Relaxed surfaces of In2Nb3Se4S2 (P-6m2)

Miller indices refer to the conventional cell with roughly a = 3.5 Å, c = 25.4 Å. A slab's termination, or an adsorbate's site, needn't be the most stable one. Unless it was free, the lattice is the bulk crystal's, which may come from another functional.

A (0001) slab (2 In, 3 Nb, 2 S and 4 Se atoms), relaxed in r2SCAN+rVV10:
11
Lattice="3.4368 0 0 -1.7184 2.9764 0 0 0 34.5169" pbc="T T F"
Se 0 1.984 7.376
Nb 0 0 9.052
S 0 1.984 10.575
In 0 0 12.931
Se 0 1.984 15.584
Nb 0 0 17.258
Se 0 1.984 18.933
In 0 0 21.586
S 0 1.984 23.942
Nb 0 0 25.465
Se 0 1.984 27.14
